Relaxed structures: Pn-3m SiC2N4(100) on P-4m2 AlGaAs2(100) [zincblende (110)]

3 cells of SiC2N4(100) on 6 of AlGaAs2(100), with [010] along [011]; the film is strained by +4.5% and −1.6% in the plane and −3.3% along its normal. The learned potential PET-MAD placed the film on the substrate, for up to three pairs of terminations. DFT then relaxed up to 6 Å on each side of the interface, with the rest of the substrate held and the rest of the film rigid, and the same atoms of each slab alone.

The interface (36 Al, 72 As, 36 C, 36 Ga, 72 N and 18 Si atoms), relaxed in r2SCAN+rVV10:
270
Lattice="3.9959 5.6719 0 -15.9836 11.3438 0 0 0 56" pbc="T T F"
As -2.001 4.082 7.192
As 1.995 4.082 7.192
As -9.993 9.754 7.192
As -5.997 9.754 7.192
As -2.001 9.754 7.192
As -9.993 15.426 7.192
Ga -3.999 5.254 7.884
Ga -0.003 5.254 7.884
Ga -11.991 10.925 7.884
Ga -7.995 10.925 7.884
Ga -3.999 10.925 7.884
Ga -11.991 16.597 7.884
Al -1.998 2.846 9.324
Al 1.998 2.846 9.324
Al -9.99 8.518 9.324
Al -5.994 8.518 9.324
Al -1.998 8.518 9.324
Al -9.99 14.19 9.324
As -0.002 1.431 9.442
As -7.994 7.103 9.442
As -3.998 7.103 9.442
As -0.002 7.103 9.442
As -11.99 12.775 9.442
As -7.994 12.775 9.442
As -1.995 4.216 11.396
As 2.001 4.216 11.396
Ga -3.992 5.653 11.44
Ga 0.003 5.654 11.44
As -9.987 9.888 11.396
As -5.991 9.888 11.396
As -1.995 9.888 11.396
Ga -11.984 11.325 11.44
Ga -7.988 11.325 11.44
Ga -3.992 11.325 11.44
As -9.987 15.56 11.396
Ga -11.984 16.997 11.44
As 0 1.421 13.418
Al -1.998 2.836 13.418
Al 1.998 2.836 13.418
As -7.992 7.093 13.418
As -3.996 7.093 13.418
As 0 7.093 13.418
Al -9.99 8.508 13.418
Al -5.994 8.508 13.418
Al -1.998 8.508 13.418
As -11.988 12.765 13.418
As -7.992 12.765 13.418
Al -9.99 14.18 13.418
Ga 0 0 15.416
As -1.998 4.251 15.416
As 1.998 4.251 15.416
Ga -7.992 5.672 15.416
Ga -3.996 5.672 15.416
Ga 0 5.672 15.416
As -9.99 9.923 15.416
As -5.994 9.923 15.416
As -1.998 9.923 15.416
Ga -11.988 11.344 15.416
Ga -7.992 11.344 15.416
As -9.99 15.595 15.416
As 0 1.421 17.414
Al -1.998 2.836 17.414
Al 1.998 2.836 17.414
As -7.992 7.093 17.414
As -3.996 7.093 17.414
As 0 7.093 17.414
Al -9.99 8.508 17.414
Al -5.994 8.508 17.414
Al -1.998 8.508 17.414
As -11.988 12.765 17.414
As -7.992 12.765 17.414
Al -9.99 14.18 17.414
Ga 0 0 19.412
As -1.998 4.251 19.412
As 1.998 4.251 19.412
Ga -7.992 5.672 19.412
Ga -3.996 5.672 19.412
Ga 0 5.672 19.412
As -9.99 9.923 19.412
As -5.994 9.923 19.412
As -1.998 9.923 19.412
Ga -11.988 11.344 19.412
Ga -7.992 11.344 19.412
As -9.99 15.595 19.412
As 0 1.421 21.41
Al -1.998 2.836 21.41
Al 1.998 2.836 21.41
As -7.992 7.093 21.41
As -3.996 7.093 21.41
As 0 7.093 21.41
Al -9.99 8.508 21.41
Al -5.994 8.508 21.41
Al -1.998 8.508 21.41
As -11.988 12.765 21.41
As -7.992 12.765 21.41
Al -9.99 14.18 21.41
Ga 0 0 23.408
As -1.998 4.251 23.408
As 1.998 4.251 23.408
Ga -7.992 5.672 23.408
Ga -3.996 5.672 23.408
Ga 0 5.672 23.408
As -9.99 9.923 23.408
As -5.994 9.923 23.408
As -1.998 9.923 23.408
Ga -11.988 11.344 23.408
Ga -7.992 11.344 23.408
As -9.99 15.595 23.408
As 0.003 1.428 25.384
Al -2.008 2.835 25.384
Al 1.982 2.853 25.411
As -7.966 7.045 25.442
As -0.007 7.096 25.377
Al -9.956 8.459 25.395
Al -5.981 8.493 25.41
As -11.984 12.77 25.365
Al -9.979 14.167 25.381
As -3.97 7.086 25.47
Al -1.976 8.538 25.464
As -7.994 12.729 25.479
As 2.022 4.307 27.343
As -14.062 10.015 27.313
Ga -11.995 11.27 27.269
As -1.925 4.174 27.39
Ga 0.004 5.704 27.392
As -5.964 9.891 27.429
Ga -0.086 0.192 27.503
As -5.929 4.259 27.544
Ga -3.882 5.585 27.456
Ga -7.958 5.685 27.521
As -10.015 9.844 27.465
Ga -7.99 11.227 27.459
Al -10.008 14.007 28.981
Al -9.864 8.079 29.149
As -12.167 12.885 29.091
Al -1.971 2.602 29.319
Al 1.716 2.998 29.371
As -3.918 7.213 29.402
Al -1.685 8.288 29.396
Al -6.067 8.398 29.373
As 0.132 6.753 29.525
As 0.038 1.266 29.63
As -8.09 12.714 29.608
As -7.936 6.818 29.685
N -12.241 11.713 30.615
N -2.148 3.828 30.658
N -6.127 9.418 30.893
C -2.332 4.774 31.343
C -12.773 12.462 31.445
N -1.872 8.408 31.477
C -7.055 9.892 31.476
Si -3.19 7.183 31.636
Si 2.2 3.525 31.746
Si -8.437 12.005 31.936
N -2.547 5.712 32.132
N -8.021 10.371 32.087
N -13.261 13.25 32.225
C -0.937 8.466 32.318
N -12.524 15.915 32.261
N -7.278 13.055 32.63
C -11.372 15.973 32.605
N -9.933 12.265 32.664
N 0.885 3.938 32.761
N -4.237 7.782 32.826
C -6.117 12.731 32.821
N -14.191 10.405 32.896
N -8.957 6.742 32.963
C -0.205 3.587 33.136
N -0.049 8.514 33.099
C -10.79 11.608 33.238
C -5.311 7.464 33.298
N -1.294 3.277 33.544
N -6.353 7.193 33.822
N -11.64 11.008 33.838
Si -2.769 3.054 34.266
Si -7.931 6.875 34.311
Si -13.256 10.652 34.283
N -3.212 4.438 35.128
N 1.386 7.291 35.125
N -8.54 8.219 35.128
N -3.942 11.072 35.125
N -13.868 12 35.128
N -9.269 14.853 35.125
C -3.247 5.398 35.868
C 1.415 6.307 35.858
C -8.575 9.179 35.868
C -3.913 10.089 35.858
C -13.903 12.96 35.868
C -9.241 13.87 35.858
N 1.486 5.344 36.584
N -3.259 6.344 36.612
N -3.841 9.126 36.584
N -8.587 10.125 36.612
N -9.169 12.907 36.584
N -13.915 13.907 36.612
Si 1.784 3.963 37.485
Si -3.544 7.744 37.485
Si -8.872 11.526 37.485
N 0.413 3.8 38.414
N -4.915 7.582 38.414
N -2.186 7.923 38.435
N -10.243 11.363 38.414
N -7.514 11.704 38.435
N -12.842 15.485 38.435
C -0.563 3.494 39.062
C -5.891 7.275 39.062
C -1.194 8.187 39.074
C -11.219 11.056 39.062
C -6.522 11.969 39.074
C -11.85 15.75 39.074
N -1.53 3.199 39.726
N -6.858 6.981 39.726
N -0.228 8.498 39.727
N -12.186 10.762 39.726
N -5.556 12.279 39.727
N -10.884 16.061 39.727
Si -2.883 3.03 40.68
Si -8.211 6.812 40.68
Si -13.539 10.593 40.68
N -3.212 4.438 41.545
N 1.386 7.291 41.543
N -8.54 8.219 41.545
N -3.942 11.072 41.543
N -13.868 12 41.545
N -9.269 14.853 41.543
C -3.247 5.398 42.286
C 1.415 6.307 42.275
C -8.575 9.179 42.286
C -3.913 10.089 42.275
C -13.903 12.96 42.286
C -9.241 13.87 42.275
N 1.486 5.344 43.001
N -3.259 6.344 43.029
N -3.841 9.126 43.001
N -8.587 10.125 43.029
N -9.169 12.907 43.001
N -13.915 13.907 43.029
Si 1.724 3.948 43.894
Si -3.604 7.729 43.894
Si -8.932 11.511 43.894
N 0.323 3.68 44.8
N -5.005 7.461 44.8
N -10.333 11.242 44.8
N -2.283 8.027 44.926
N -7.611 11.808 44.926
N -12.939 15.59 44.926
C -1.099 8.087 45.028
C -6.427 11.869 45.028
C -11.755 15.65 45.028
N 0.119 8.24 45.11
N -5.209 12.021 45.11
N -10.537 15.803 45.11
C -0.458 2.928 45.298
C -5.785 6.709 45.298
C -11.113 10.49 45.298
N -1.236 2.162 45.832
N -6.564 5.943 45.832
N -11.891 9.724 45.832
Si 1.207 7.311 45.992
Si -4.121 11.093 45.992
Si -9.449 14.874 45.992
N 0.688 6.076 46.874
N -4.64 9.857 46.874
N -9.968 13.639 46.874
C 1.368 5.373 47.747
C -3.959 9.155 47.747
C -9.287 12.936 47.747
N 1.917 4.726 48.557
N -3.411 8.508 48.557
N -8.739 12.289 48.557

The strained slab of Pn-3m SiC2N4(100) alone (36 C, 72 N and 18 Si atoms), relaxed in r2SCAN+rVV10:
126
Lattice="3.9959 5.6719 0 -15.9836 11.3438 0 0 0 33.6" pbc="T T F"
N -2.744 6.697 8.342
C -1.913 5.716 8.523
N -1.176 4.811 8.661
N -4.349 8.858 9.012
N -10.403 12.7 9.047
C -5.469 9.202 9.154
N -6.674 9.517 9.281
C -11.478 13.109 9.27
Si -2.956 7.853 9.46
N -12.691 13.489 9.552
N -1.672 8.925 9.838
Si -7.5 10.697 10.045
Si -13.134 14.988 9.958
N -12.025 16.241 10.087
N 1.358 4.077 10.442
C -0.59 8.751 10.354
C -14.837 10.546 10.382
N -9.019 10.425 10.542
N -6.722 12.096 10.483
C -5.506 12.283 10.596
N -8.334 6.834 10.718
N -13.669 10.571 10.666
N -3.495 2.922 10.85
C 0.249 3.725 10.825
N -3.467 7.272 11.043
C -10.083 10.755 11.051
N -0.778 3.4 11.318
C -4.61 7.281 11.417
N -11.101 10.994 11.619
N -5.754 7.377 11.81
Si -2.306 3.143 11.995
Si -7.326 6.976 12.123
Si -12.739 10.748 12.065
N -2.091 1.711 12.897
N -2.694 4.53 12.899
N -7.419 5.492 12.897
N -8.022 8.312 12.899
N -12.747 9.274 12.897
N -13.35 12.093 12.899
C -2.729 5.49 13.64
C 1.933 6.4 13.629
C -8.057 9.272 13.64
C -3.395 10.181 13.629
C -13.385 13.053 13.64
C -8.723 13.962 13.629
N 2.005 5.437 14.355
N -2.74 6.437 14.383
N -3.323 9.218 14.355
N -8.068 10.218 14.383
N -8.651 12.999 14.355
N -13.396 13.999 14.383
Si 2.302 4.056 15.256
Si -3.026 7.837 15.256
Si -8.354 11.618 15.256
N 0.931 3.893 16.185
N -4.397 7.674 16.185
N -1.668 8.015 16.206
N -9.724 11.455 16.185
N -6.995 11.796 16.206
N -12.323 15.578 16.206
C -0.045 3.586 16.833
C -5.373 7.367 16.833
C -0.676 8.28 16.846
C -10.7 11.149 16.833
C -6.003 12.061 16.846
C -11.331 15.842 16.846
N -3.706 2.919 17.498
N -1.012 3.292 17.497
N -9.034 6.7 17.498
N -6.34 7.073 17.497
N -14.362 10.481 17.498
N -11.668 10.854 17.497
Si -2.365 3.123 18.452
Si -7.693 6.904 18.452
Si -13.021 10.685 18.452
N -2.091 1.711 19.314
N -2.694 4.53 19.317
N -7.419 5.492 19.314
N -8.022 8.312 19.317
N -12.747 9.274 19.314
N -13.35 12.093 19.317
C 1.933 6.4 20.047
C -3.395 10.181 20.047
C -8.723 13.962 20.047
C -2.729 5.49 20.057
C -8.057 9.272 20.057
C -13.385 13.053 20.057
N 2.005 5.437 20.773
N -2.74 6.437 20.801
N -3.323 9.218 20.773
N -8.068 10.218 20.801
N -8.651 12.999 20.773
N -13.396 13.999 20.801
Si 2.242 4.04 21.665
Si -3.086 7.822 21.665
Si -8.414 11.603 21.665
N 0.842 3.772 22.571
N -4.486 7.553 22.571
N -9.814 11.335 22.571
N -1.765 8.12 22.698
N -7.093 11.901 22.698
N -12.42 15.682 22.698
C -0.581 8.18 22.8
C -5.909 11.961 22.8
C -11.237 15.742 22.8
N -3.358 2.661 22.881
N -8.686 6.442 22.881
N -14.014 10.223 22.881
C 0.061 3.02 23.069
C -5.267 6.802 23.069
C -10.595 10.583 23.069
N -0.717 2.254 23.604
N -6.045 6.035 23.604
N -11.373 9.816 23.604
Si -2.271 1.732 23.763
Si -7.599 5.513 23.763
Si -12.927 9.294 23.763
N 1.206 6.169 24.645
N -4.122 9.95 24.645
N -9.45 13.731 24.645
C 1.887 5.466 25.518
C -3.441 9.247 25.518
C -8.769 13.028 25.518
N 2.435 4.819 26.328
N -2.893 8.6 26.328
N -8.221 12.381 26.328

The interface (36 Al, 72 As, 36 C, 36 Ga, 72 N and 18 Si atoms), relaxed in r2SCAN+rVV10:
270
Lattice="3.9959 5.6719 0 -15.9836 11.3438 0 0 0 56" pbc="T T F"
As -0.009 1.241 7.197
As -8.001 6.913 7.197
As -4.005 6.913 7.197
As -0.009 6.913 7.197
As -11.997 12.585 7.197
As -8.001 12.585 7.197
Al -2.006 2.427 7.854
Al -9.998 8.099 7.854
Al -6.002 8.099 7.854
Al -2.007 8.099 7.854
Al -13.994 13.771 7.854
Al -9.998 13.771 7.854
Ga 0 0.022 9.345
Ga -7.992 5.694 9.345
Ga -3.996 5.694 9.345
Ga 0 5.694 9.345
Ga -11.988 11.365 9.345
Ga -7.992 11.366 9.345
As -5.995 4.26 9.436
As -1.999 4.26 9.436
As 1.997 4.26 9.436
As -13.987 9.932 9.436
As -9.991 9.932 9.436
As -5.995 9.932 9.436
As -0.003 1.405 11.411
Al -2 2.828 11.436
As -7.995 7.076 11.411
As -3.999 7.076 11.411
As -0.003 7.076 11.411
Al -9.992 8.499 11.436
Al -5.996 8.499 11.436
Al -2 8.499 11.436
As -11.991 12.748 11.411
As -7.995 12.748 11.411
Al -13.988 14.171 11.436
Al -9.992 14.171 11.436
Ga 0 0 13.422
As -1.998 4.251 13.422
As 1.998 4.251 13.422
Ga -7.992 5.672 13.422
Ga -3.996 5.672 13.422
Ga 0 5.672 13.422
As -9.99 9.923 13.422
As -5.994 9.923 13.422
As -1.998 9.923 13.422
Ga -11.988 11.344 13.422
Ga -7.992 11.344 13.422
As -9.99 15.595 13.422
As 0 1.421 15.42
Al -1.998 2.836 15.42
Al 1.998 2.836 15.42
As -7.992 7.093 15.42
As -3.996 7.093 15.42
As 0 7.093 15.42
Al -9.99 8.508 15.42
Al -5.994 8.508 15.42
Al -1.998 8.508 15.42
As -11.988 12.765 15.42
As -7.992 12.765 15.42
Al -9.99 14.18 15.42
Ga 0 0 17.418
As -1.998 4.251 17.418
As 1.998 4.251 17.418
Ga -7.992 5.672 17.418
Ga -3.996 5.672 17.418
Ga 0 5.672 17.418
As -9.99 9.923 17.418
As -5.994 9.923 17.418
As -1.998 9.923 17.418
Ga -11.988 11.344 17.418
Ga -7.992 11.344 17.418
As -9.99 15.595 17.418
As 0 1.421 19.416
Al -1.998 2.836 19.416
Al 1.998 2.836 19.416
As -7.992 7.093 19.416
As -3.996 7.093 19.416
As 0 7.093 19.416
Al -9.99 8.508 19.416
Al -5.994 8.508 19.416
Al -1.998 8.508 19.416
As -11.988 12.765 19.416
As -7.992 12.765 19.416
Al -9.99 14.18 19.416
Ga 0 0 21.414
As -1.998 4.251 21.414
As 1.998 4.251 21.414
Ga -7.992 5.672 21.414
Ga -3.996 5.672 21.414
Ga 0 5.672 21.414
As -9.99 9.923 21.414
As -5.994 9.923 21.414
As -1.998 9.923 21.414
Ga -11.988 11.344 21.414
Ga -7.992 11.344 21.414
As -9.99 15.595 21.414
As 0 1.421 23.412
Al -1.998 2.836 23.412
Al 1.998 2.836 23.412
As -7.992 7.093 23.412
As -3.996 7.093 23.412
As 0 7.093 23.412
Al -9.99 8.508 23.412
Al -5.994 8.508 23.412
Al -1.998 8.508 23.412
As -11.988 12.765 23.412
As -7.992 12.765 23.412
Al -9.99 14.18 23.412
As 2.015 4.217 25.442
Ga -4 5.634 25.359
Ga 0.02 5.618 25.386
As -9.995 9.926 25.394
As -6.005 9.922 25.395
As -2.021 9.929 25.378
Ga -15.973 11.335 25.406
Ga -8.004 11.35 25.389
Ga -11.97 11.358 25.407
Ga -4.043 11.371 25.429
As -2.01 4.206 25.477
As -13.966 9.917 25.473
As -4.071 7.145 27.296
Al -2.011 8.412 27.278
As 0.007 1.405 27.409
As -7.989 7.149 27.376
Al -9.996 8.544 27.426
As -7.931 12.699 27.384
As -11.943 12.856 27.398
Al -2.022 2.745 27.485
Al 1.986 2.87 27.519
As -0.024 7.002 27.461
Al -6.052 8.651 27.496
Al -9.867 14.135 27.491
Ga -4.074 5.451 28.958
Ga -11.72 11.071 29
As -2.243 10.037 29.092
Ga 0.131 5.249 29.154
Ga -7.932 11.075 29.257
Ga -12.039 16.875 29.301
Ga -4.328 11.535 29.424
As -13.888 10.019 29.453
As -2.119 4.214 29.578
As -9.907 9.669 29.567
As -5.958 9.733 29.618
As 2.057 3.982 29.703
N -2.359 8.856 30.601
N -7.895 12.339 30.666
N -0.078 0.948 30.876
C -1.083 1.345 31.386
C -2.877 9.604 31.44
C -8.225 13.244 31.351
Si -7.822 6.351 31.745
Si -13.116 9.989 31.723
N -11.908 11.227 31.786
N -2.126 1.755 31.928
Si -2.525 3.399 31.862
N -8.535 14.152 32.145
N -6.514 7.363 32.17
N -3.356 10.393 32.225
C -10.887 11.223 32.473
N -4.037 3.649 32.553
N -1.396 4.421 32.627
C -5.386 7.393 32.592
N -9.108 6.844 32.734
N -14.32 10.492 32.791
C -0.248 4.086 32.87
N -4.229 7.466 32.95
N 0.89 3.751 33.063
N -9.862 11.239 33.086
C -0.862 8.663 33.176
C -6.151 12.098 33.196
C -11.404 15.838 33.227
N -7.168 11.725 33.706
N -12.467 15.569 33.703
N -1.677 8.064 33.821
Si 2.001 3.915 34.334
Si -3.274 7.708 34.323
Si -8.705 11.467 34.311
N 1.471 5.279 35.175
N -3.254 6.241 35.172
N -3.856 9.061 35.175
N -8.582 10.023 35.172
N -9.184 12.842 35.175
N -13.909 13.804 35.172
C -3.225 5.258 35.905
C 1.436 6.24 35.915
C -8.553 9.039 35.905
C -3.891 10.021 35.915
C -13.881 12.821 35.905
C -9.219 13.802 35.915
N -3.154 4.295 36.631
N -8.481 8.077 36.631
N -13.809 11.858 36.631
N 1.425 7.186 36.659
N -3.903 10.967 36.659
N -9.231 14.748 36.659
Si -2.856 2.914 37.531
Si -8.184 6.695 37.531
Si -13.512 10.477 37.531
N -1.498 3.093 38.482
N -6.826 6.874 38.482
N -0.231 8.423 38.461
N -12.154 10.655 38.482
N -5.559 12.205 38.461
N -10.887 15.986 38.461
C -0.506 3.357 39.121
C -5.834 7.138 39.121
C -1.207 8.117 39.108
C -11.162 10.919 39.121
C -6.535 11.898 39.108
C -11.863 15.679 39.108
N 0.46 3.668 39.773
N -4.868 7.449 39.773
N -2.174 7.822 39.772
N -10.196 11.23 39.773
N -7.502 11.604 39.772
N -12.83 15.385 39.772
Si 1.801 3.872 40.727
Si -3.527 7.653 40.727
Si -8.855 11.434 40.727
N 1.471 5.279 41.592
N -3.254 6.241 41.59
N -3.856 9.061 41.592
N -8.582 10.023 41.59
N -9.184 12.842 41.592
N -13.909 13.804 41.59
C -3.225 5.258 42.322
C 1.436 6.24 42.333
C -8.553 9.039 42.322
C -3.891 10.021 42.333
C -13.881 12.821 42.322
C -9.219 13.802 42.333
N -3.154 4.295 43.048
N -8.481 8.077 43.048
N -13.809 11.858 43.048
N 1.425 7.186 43.076
N -3.903 10.967 43.076
N -9.231 14.748 43.076
Si -2.916 2.899 43.941
Si -8.244 6.68 43.941
Si -13.572 10.461 43.941
N -0.321 8.302 44.847
N -5.649 12.084 44.847
N -10.977 15.865 44.847
N -1.595 3.197 44.973
N -6.923 6.978 44.973
N -12.251 10.759 44.973
C -0.411 3.257 45.075
C -5.739 7.038 45.075
C -11.067 10.82 45.075
N 0.807 3.41 45.157
N -4.521 7.191 45.157
N -9.849 10.972 45.157
C -1.101 7.551 45.344
C -6.429 11.332 45.344
C -11.757 15.113 45.344
N -1.88 6.784 45.879
N -7.207 10.566 45.879
N -12.535 14.347 45.879
Si -3.433 6.262 46.039
Si -8.761 10.044 46.039
Si -14.089 13.825 46.039
N -3.952 5.027 46.921
N -9.28 8.808 46.921
N -14.608 12.59 46.921
C -3.271 4.324 47.794
C -8.599 8.105 47.794
C -13.927 11.887 47.794
N -2.723 3.677 48.604
N -8.051 7.458 48.604
N -13.379 11.24 48.604
